Relaxed structures from a DFT study of NEt3 adsorbed on bare Co(0001)

They can include metastable forms and reference structures, such as a clean host or a free molecule. Learned potentials proposed many of the starting structures, and made any amorphous part.

The free adsorbate (C6H15N), relaxed in r2SCAN+rVV10:
22
C6H15N
C 2.263 -0.439 -0.936
C 1.437 0.111 0.216
N -0.002 0.003 -0.013
C -0.473 -1.359 0.228
C -1.779 -1.67 -0.485
C -0.739 0.967 0.802
C -0.698 2.376 0.235
H 2.079 -1.501 -1.104
H 3.328 -0.319 -0.729
H 2.024 0.093 -1.857
H 1.72 -0.386 1.163
H 1.679 1.168 0.343
H -0.574 -1.551 1.314
H 0.292 -2.048 -0.133
H -2.593 -1.024 -0.154
H -2.08 -2.701 -0.292
H -1.66 -1.536 -1.561
H -0.367 0.961 1.844
H -1.779 0.641 0.848
H -1.276 3.055 0.865
H -1.12 2.389 -0.771
H 0.318 2.768 0.178

A slab (C6Co64H15N, net moment 115.5 μB), relaxed in r2SCAN+rVV10 with the first 32 atoms held:
86
Lattice="9.8533 0 0 -4.9267 8.5332 0 0 0 27" pbc="T T F"
Co 0 1.422 5
Co 2.463 1.422 5
Co 4.927 1.422 5
Co 7.39 1.422 5
Co -1.232 3.555 5
Co 1.232 3.555 5
Co 3.695 3.555 5
Co 6.158 3.555 5
Co -2.463 5.689 5
Co 0 5.689 5
Co 2.463 5.689 5
Co 4.927 5.689 5
Co -3.695 7.822 5
Co -1.232 7.822 5
Co 1.232 7.822 5
Co 3.695 7.822 5
Co 1.232 0.711 7.001
Co 3.695 0.711 7.001
Co 6.158 0.711 7.001
Co 8.622 0.711 7.001
Co 0 2.844 7.001
Co 2.463 2.844 7.001
Co 4.927 2.844 7.001
Co 7.39 2.844 7.001
Co -1.232 4.978 7.001
Co 1.232 4.978 7.001
Co 3.695 4.978 7.001
Co 6.158 4.978 7.001
Co -2.463 7.111 7.001
Co 0 7.111 7.001
Co 2.463 7.111 7.001
Co 4.927 7.111 7.001
Co 7.351 1.447 9.049
Co 3.655 3.574 9.043
Co -2.508 5.716 9.048
Co 4.89 5.715 9.048
Co -0.021 1.435 9.101
Co 2.394 1.43 9.107
Co 4.882 1.446 9.051
Co -1.271 3.575 9.052
Co 1.19 3.585 9.051
Co 6.119 3.578 9.064
Co -0.043 5.713 9.058
Co 2.422 5.713 9.056
Co -1.269 7.844 9.053
Co 1.189 7.847 9.061
Co 3.65 7.842 9.052
Co -3.74 7.873 9.109
Co 3.675 0.729 10.971
Co 6.127 0.734 10.984
Co 8.578 0.729 10.973
Co -0.035 2.871 10.979
Co 2.434 2.878 10.966
Co 4.896 2.866 10.98
Co 7.359 2.861 10.986
Co -1.27 4.999 10.976
Co 1.2 5.006 10.979
Co 3.66 4.991 10.969
Co 6.125 4.995 10.977
Co -2.487 7.124 10.973
Co -0.031 7.127 10.988
Co 2.421 7.132 10.982
Co 4.883 7.121 10.981
Co 1.192 0.731 11.298
H 4.624 7.11 13.13
H 0.143 3.17 13.154
H 3.429 0.95 13.35
H 2.521 2.45 13.429
H -2.609 7.385 13.41
N 1.368 0.707 13.573
H 9.156 0.84 13.827
C 2.615 1.459 13.885
C 5.218 6.991 14.05
C -3.381 7.838 14.046
H 5.491 5.937 14.117
C 0.073 2.803 14.188
C 0.19 1.298 14.269
H -0.907 3.107 14.56
H 0.838 3.328 14.761
H 4.553 7.232 14.881
H -2.983 7.856 15.069
H 0.217 0.997 15.327
C 3.009 1.613 15.351
H 3.861 2.294 15.396
H 3.321 0.674 15.808
H 2.211 2.043 15.958

A slab (C6Co64H15N, net moment 115.5 μB), relaxed in r2SCAN+rVV10 with the first 32 atoms held:
86
Lattice="9.8533 0 0 -4.9267 8.5332 0 0 0 27" pbc="T T F"
Co 0 1.422 5
Co 2.463 1.422 5
Co 4.927 1.422 5
Co 7.39 1.422 5
Co -1.232 3.555 5
Co 1.232 3.555 5
Co 3.695 3.555 5
Co 6.158 3.555 5
Co -2.463 5.689 5
Co 0 5.689 5
Co 2.463 5.689 5
Co 4.927 5.689 5
Co -3.695 7.822 5
Co -1.232 7.822 5
Co 1.232 7.822 5
Co 3.695 7.822 5
Co 1.232 0.711 7.001
Co 3.695 0.711 7.001
Co 6.158 0.711 7.001
Co 8.622 0.711 7.001
Co 0 2.844 7.001
Co 2.463 2.844 7.001
Co 4.927 2.844 7.001
Co 7.39 2.844 7.001
Co -1.232 4.978 7.001
Co 1.232 4.978 7.001
Co 3.695 4.978 7.001
Co 6.158 4.978 7.001
Co -2.463 7.111 7.001
Co 0 7.111 7.001
Co 2.463 7.111 7.001
Co 4.927 7.111 7.001
Co -0.044 1.446 9.06
Co 2.42 1.448 9.059
Co 4.884 1.448 9.057
Co 7.349 1.446 9.059
Co -1.274 3.584 9.065
Co 1.189 3.58 9.059
Co 3.652 3.58 9.062
Co 6.115 3.58 9.057
Co -2.503 5.715 9.079
Co -0.047 5.715 9.08
Co 2.42 5.714 9.059
Co 4.883 5.713 9.058
Co -3.734 7.845 9.065
Co -1.274 7.844 9.079
Co 1.185 7.845 9.065
Co 3.652 7.848 9.06
Co 1.191 0.738 10.984
Co 3.659 0.746 10.981
Co 6.127 0.739 10.982
Co 8.585 0.732 10.994
Co -0.033 2.858 10.982
Co 2.429 2.866 10.987
Co 4.89 2.866 10.987
Co 7.35 2.859 10.984
Co -1.27 4.988 11.019
Co 1.206 4.992 10.98
Co 3.659 4.997 10.988
Co 6.11 4.991 10.98
Co -2.509 7.138 11.018
Co -0.027 7.137 11.019
Co 2.434 7.133 10.984
Co 4.883 7.133 10.981
H -1.278 4.963 13.054
H -2.539 7.157 13.054
H -0.009 7.156 13.052
H 3.992 0.708 13.996
H 0.994 4.724 13.99
H 5.972 5.311 13.996
C -1.155 5.039 14.183
C -2.533 7.015 14.183
C -0.133 7.221 14.182
H 5.707 0.607 14.344
H 0.052 3.289 14.341
H 5.201 6.845 14.347
C 4.74 0.152 14.565
C 0.141 4.354 14.562
H -2.004 4.489 14.588
C 6.079 6.236 14.566
N -1.274 6.425 14.565
H 0.768 6.76 14.583
H -2.585 8.026 14.586
H 4.535 0.267 15.632
H 0.347 4.474 15.628
H 6.082 5.999 15.632

A slab (C6Co64H15N, net moment 115.6 μB), relaxed in r2SCAN+rVV10 with the first 32 atoms held:
86
Lattice="9.8533 0 0 -4.9267 8.5332 0 0 0 27" pbc="T T F"
Co 0 1.422 5
Co 2.463 1.422 5
Co 4.927 1.422 5
Co 7.39 1.422 5
Co -1.232 3.555 5
Co 1.232 3.555 5
Co 3.695 3.555 5
Co 6.158 3.555 5
Co -2.463 5.689 5
Co 0 5.689 5
Co 2.463 5.689 5
Co 4.927 5.689 5
Co -3.695 7.822 5
Co -1.232 7.822 5
Co 1.232 7.822 5
Co 3.695 7.822 5
Co 1.232 0.711 7.001
Co 3.695 0.711 7.001
Co 6.158 0.711 7.001
Co 8.622 0.711 7.001
Co 0 2.844 7.001
Co 2.463 2.844 7.001
Co 4.927 2.844 7.001
Co 7.39 2.844 7.001
Co -1.232 4.978 7.001
Co 1.232 4.978 7.001
Co 3.695 4.978 7.001
Co 6.158 4.978 7.001
Co -2.463 7.111 7.001
Co 0 7.111 7.001
Co 2.463 7.111 7.001
Co 4.927 7.111 7.001
Co 7.353 1.45 9.045
Co 3.653 3.576 9.044
Co -2.51 5.719 9.046
Co -0.016 1.436 9.108
Co 2.397 1.432 9.111
Co 4.879 1.449 9.051
Co -1.272 3.576 9.05
Co 1.189 3.587 9.051
Co 6.116 3.581 9.063
Co -0.044 5.714 9.056
Co 2.422 5.714 9.055
Co 4.888 5.719 9.05
Co -1.271 7.848 9.053
Co 1.188 7.849 9.056
Co 3.649 7.844 9.051
Co -3.741 7.877 9.111
Co 3.668 0.732 10.982
Co 6.13 0.736 10.973
Co 8.58 0.729 10.972
Co -0.037 2.875 10.98
Co 2.43 2.877 10.973
Co 4.891 2.868 10.979
Co 7.354 2.865 10.979
Co -1.273 5.004 10.972
Co 1.201 5.007 10.977
Co 3.659 4.992 10.973
Co 6.124 5 10.98
Co -2.493 7.128 10.974
Co -0.033 7.126 10.979
Co 2.42 7.133 10.978
Co 4.885 7.126 10.984
Co 1.197 0.736 11.352
H 3.897 0.476 13.123
H 0.075 3.222 13.114
H 4.54 7.08 13.123
N 1.196 0.75 13.635
H 8.954 0.84 13.632
H 2.322 2.519 13.626
H -2.76 7.424 13.636
C 3.693 0.935 14.102
C -0.212 2.821 14.097
C 5.035 7.029 14.104
C -0.077 1.315 14.174
C 2.322 1.572 14.173
C -3.582 7.899 14.178
H 4.455 1.702 14.254
H -1.255 3.097 14.256
H 5.316 5.987 14.26
H 3.835 0.151 14.848
H 0.401 3.34 14.835
H 4.281 7.301 14.844
H -0.159 1.013 15.231
H 2.098 1.799 15.228
H -3.279 7.982 15.234

A slab (C6Co64H15N, net moment 115.4 μB), relaxed in r2SCAN+rVV10 with the first 32 atoms held:
86
Lattice="9.8533 0 0 -4.9267 8.5332 0 0 0 27" pbc="T T F"
Co 0 1.422 5
Co 2.463 1.422 5
Co 4.927 1.422 5
Co 7.39 1.422 5
Co -1.232 3.555 5
Co 1.232 3.555 5
Co 3.695 3.555 5
Co 6.158 3.555 5
Co -2.463 5.689 5
Co 0 5.689 5
Co 2.463 5.689 5
Co 4.927 5.689 5
Co -3.695 7.822 5
Co -1.232 7.822 5
Co 1.232 7.822 5
Co 3.695 7.822 5
Co 1.232 0.711 7.001
Co 3.695 0.711 7.001
Co 6.158 0.711 7.001
Co 8.622 0.711 7.001
Co 0 2.844 7.001
Co 2.463 2.844 7.001
Co 4.927 2.844 7.001
Co 7.39 2.844 7.001
Co -1.232 4.978 7.001
Co 1.232 4.978 7.001
Co 3.695 4.978 7.001
Co 6.158 4.978 7.001
Co -2.463 7.111 7.001
Co 0 7.111 7.001
Co 2.463 7.111 7.001
Co 4.927 7.111 7.001
Co -1.274 3.575 9.047
Co 3.656 3.574 9.049
Co 4.891 5.712 9.043
Co -0.019 1.432 9.094
Co 2.403 1.437 9.102
Co 4.885 1.446 9.051
Co 7.353 1.444 9.055
Co 1.193 3.584 9.051
Co 6.12 3.575 9.064
Co -2.506 5.715 9.051
Co -0.042 5.712 9.06
Co 2.423 5.712 9.058
Co -1.268 7.842 9.055
Co 1.19 7.846 9.062
Co 3.648 7.841 9.05
Co -3.734 7.875 9.107
Co 3.68 0.729 10.972
Co 6.126 0.731 10.988
Co 8.581 0.726 10.976
Co -0.038 2.87 10.963
Co 2.432 2.877 10.98
Co 4.893 2.862 10.985
Co 7.36 2.86 10.989
Co -1.266 4.99 10.98
Co 1.194 5.005 10.979
Co 3.665 4.998 10.974
Co 6.123 4.987 10.976
Co -2.487 7.115 10.976
Co -0.028 7.13 10.989
Co 2.423 7.126 10.988
Co 4.876 7.116 10.964
Co 1.206 0.734 11.25
H 2.019 3.147 13.13
H -2.739 7.26 13.088
N 1.25 0.539 13.541
H 9.026 0.494 13.456
H 5.392 7.141 13.463
H 3.291 0.919 13.621
H -0.134 2.087 13.65
C -3.525 7.613 13.78
C -0.063 1.056 14.006
C 2.3 2.765 14.123
C 2.395 1.257 14.156
H 3.27 3.198 14.37
H 1.559 3.153 14.826
H -3.169 6.007 15.12
H 2.51 0.943 15.199
C -3.113 7.097 15.158
H -2.082 7.356 15.397
C -0.376 1.007 15.497
H 8.583 1.606 15.678
H 4.34 8.528 15.841
H -3.755 7.439 15.967
H 0.428 1.421 16.109

The free adsorbate (C6H15N), relaxed in r2SCAN+rVV10:
22
C6H15N
C -0.961 -2.405 -0.616
C 0.168 -1.525 -0.1
N 0.024 -0.125 -0.486
C -1.057 0.526 0.246
C -1.319 1.951 -0.209
C 1.293 0.597 -0.43
C 1.901 0.809 0.958
H -1.916 -2.174 -0.143
H -0.742 -3.453 -0.406
H -1.074 -2.282 -1.694
H 0.25 -1.644 0.996
H 1.112 -1.88 -0.523
H -0.877 0.511 1.337
H -1.961 -0.063 0.08
H -0.514 2.631 0.073
H -2.236 2.324 0.25
H -1.436 1.991 -1.293
H 1.153 1.565 -0.916
H 1.999 0.043 -1.055
H 2.856 1.331 0.87
H 2.087 -0.139 1.466
H 1.254 1.412 1.596

A slab (C6Co64H15N, net moment 103.6 μB), relaxed in rev-vdW-DF2 with the first 32 atoms held:
86
Lattice="9.8918 0 0 -4.9459 8.5665 0 0 0 27.1053" pbc="T T F"
Co 0 1.428 5.019
Co 2.473 1.428 5.019
Co 4.946 1.428 5.019
Co 7.419 1.428 5.019
Co -1.237 3.569 5.019
Co 1.237 3.569 5.019
Co 3.709 3.569 5.019
Co 6.182 3.569 5.019
Co -2.473 5.711 5.019
Co 0 5.711 5.019
Co 2.473 5.711 5.019
Co 4.946 5.711 5.019
Co -3.709 7.853 5.019
Co -1.237 7.853 5.019
Co 1.237 7.853 5.019
Co 3.709 7.853 5.019
Co 1.237 0.714 7.028
Co 3.709 0.714 7.028
Co 6.182 0.714 7.028
Co 8.656 0.714 7.028
Co 0 2.855 7.028
Co 2.473 2.855 7.028
Co 4.946 2.855 7.028
Co 7.419 2.855 7.028
Co -1.237 4.997 7.028
Co 1.237 4.997 7.028
Co 3.709 4.997 7.028
Co 6.182 4.997 7.028
Co -2.473 7.139 7.028
Co 0 7.139 7.028
Co 2.473 7.139 7.028
Co 4.946 7.139 7.028
Co 0.029 1.41 9.103
Co 2.46 1.408 9.097
Co 4.957 1.423 9.06
Co 7.431 1.424 9.063
Co -1.228 3.56 9.062
Co 1.245 3.565 9.06
Co 3.721 3.562 9.056
Co 6.194 3.563 9.066
Co -2.464 5.705 9.059
Co 0.01 5.706 9.063
Co 2.483 5.706 9.062
Co 4.959 5.707 9.059
Co -1.224 7.846 9.062
Co 1.247 7.848 9.067
Co 3.719 7.848 9.063
Co -3.7 7.871 9.101
Co 3.735 0.707 10.991
Co 6.191 0.711 11.014
Co 8.642 0.709 11.002
Co 0.002 2.866 11.002
Co 2.488 2.868 10.987
Co 4.958 2.855 11.002
Co 7.423 2.851 11.01
Co -1.232 4.997 11.005
Co 1.246 5.003 11.004
Co 3.715 4.989 11.001
Co 6.192 4.987 10.999
Co -2.451 7.122 10.995
Co 0.012 7.132 11.014
Co 2.472 7.134 11.007
Co 4.941 7.125 10.999
Co 1.235 0.711 11.239
H 4.716 7.067 13.139
H 0.105 3.142 13.153
H 3.461 0.97 13.346
H 2.523 2.465 13.423
H -2.567 7.413 13.406
N 1.398 0.694 13.591
H 9.21 0.792 13.837
C 2.637 1.471 13.89
C 5.306 6.985 14.076
C -3.343 7.856 14.059
C 0.059 2.776 14.199
H 5.601 5.93 14.175
C 0.206 1.269 14.283
H -0.929 3.065 14.585
H 0.827 3.324 14.762
H 4.623 7.234 14.901
H -2.927 7.876 15.084
H 0.233 0.969 15.351
C 3.044 1.642 15.356
H 3.904 2.328 15.386
H 3.361 0.702 15.824
H 2.246 2.083 15.97

A slab (C6Co64H15N, net moment 105.8 μB), relaxed in vdW-DF2 with the first 32 atoms held:
86
Lattice="10.2031 0 0 -5.1016 8.8362 0 0 0 27.9585" pbc="T T F"
Co 0 1.472 5.178
Co 2.55 1.472 5.178
Co 5.102 1.472 5.178
Co 7.652 1.472 5.178
Co -1.276 3.681 5.178
Co 1.276 3.681 5.178
Co 3.826 3.681 5.178
Co 6.377 3.681 5.178
Co -2.55 5.891 5.178
Co 0 5.891 5.178
Co 2.55 5.891 5.178
Co 5.102 5.891 5.178
Co -3.826 8.1 5.178
Co -1.276 8.1 5.178
Co 1.276 8.1 5.178
Co 3.826 8.1 5.178
Co 1.276 0.736 7.249
Co 3.826 0.736 7.249
Co 6.377 0.736 7.249
Co 8.928 0.736 7.249
Co 0 2.945 7.249
Co 2.55 2.945 7.249
Co 5.102 2.945 7.249
Co 7.652 2.945 7.249
Co -1.276 5.155 7.249
Co 1.276 5.155 7.249
Co 3.826 5.155 7.249
Co 6.377 5.155 7.249
Co -2.55 7.363 7.249
Co 0 7.363 7.249
Co 2.55 7.363 7.249
Co 5.102 7.363 7.249
Co 0.024 1.458 9.379
Co 2.551 1.456 9.375
Co 5.115 1.465 9.354
Co 7.666 1.465 9.356
Co -1.263 3.671 9.356
Co 1.287 3.674 9.353
Co 3.841 3.672 9.351
Co 6.391 3.673 9.359
Co -2.538 5.882 9.353
Co 0.013 5.883 9.356
Co 2.564 5.883 9.355
Co 5.116 5.883 9.354
Co -3.813 8.105 9.377
Co -1.26 8.091 9.353
Co 1.288 8.092 9.358
Co 3.839 8.091 9.355
Co 3.849 0.728 11.345
Co 2.568 2.95 11.341
Co -2.529 7.347 11.346
Co 6.387 0.73 11.362
Co 8.922 0.729 11.352
Co 0.006 2.948 11.353
Co 5.114 2.94 11.356
Co 7.661 2.938 11.36
Co 3.835 5.144 11.353
Co 6.389 5.144 11.353
Co -1.267 5.15 11.356
Co 1.287 5.153 11.355
Co 5.104 7.348 11.35
Co 0.013 7.355 11.361
Co 2.556 7.356 11.357
Co 1.28 0.728 11.462
H 5.045 7.356 13.848
H 0.053 3.022 13.884
H 3.502 0.936 14.12
H 2.616 2.444 14.194
H -2.637 7.725 14.329
N 1.468 0.714 14.54
C 2.744 1.48 14.692
C 5.518 7.242 14.83
H 9.615 0.801 14.919
H 5.807 6.194 14.937
C 0.107 2.83 14.96
C -3.438 8.128 14.957
C 0.306 1.336 15.244
H -0.838 3.156 15.4
H 0.903 3.453 15.373
H 4.768 7.464 15.591
H -3.088 8.078 16.001
C 3.268 1.716 16.127
H 4.191 2.299 16.069
H 0.392 1.181 16.334
H 3.499 0.782 16.643
H 2.558 2.277 16.738

The free adsorbate (C6H15N), relaxed in rev-vdW-DF2:
22
C6H15N
C 2.267 -0.44 -0.94
C 1.444 0.111 0.219
N 0 0 0
C -0.475 -1.366 0.231
C -1.783 -1.672 -0.488
C -0.742 0.97 0.807
C -0.699 2.382 0.233
H 2.086 -1.511 -1.105
H 3.341 -0.313 -0.74
H 2.017 0.092 -1.869
H 1.734 -0.388 1.173
H 1.686 1.176 0.344
H -0.577 -1.565 1.324
H 0.296 -2.059 -0.135
H -2.604 -1.024 -0.15
H -2.087 -2.713 -0.303
H -1.664 -1.528 -1.571
H -0.372 0.968 1.86
H -1.791 0.643 0.851
H -1.287 3.067 0.86
H -1.115 2.39 -0.784
H 0.325 2.778 0.182

The free adsorbate (C6H15N), relaxed in vdW-DF2:
22
C6H15N
C 2.288 -0.44 -0.952
C 1.466 0.105 0.227
N 0.002 -0.002 0.009
C -0.486 -1.384 0.242
C -1.798 -1.689 -0.497
C -0.746 0.986 0.825
C -0.71 2.404 0.231
H 2.107 -1.502 -1.123
H 3.355 -0.314 -0.755
H 2.037 0.098 -1.868
H 1.76 -0.403 1.163
H 1.709 1.161 0.357
H -0.604 -1.58 1.324
H 0.279 -2.074 -0.117
H -2.615 -1.045 -0.167
H -2.1 -2.723 -0.316
H -1.668 -1.546 -1.572
H -0.37 1 1.865
H -1.786 0.661 0.875
H -1.295 3.086 0.852
H -1.13 2.401 -0.776
H 0.306 2.799 0.173
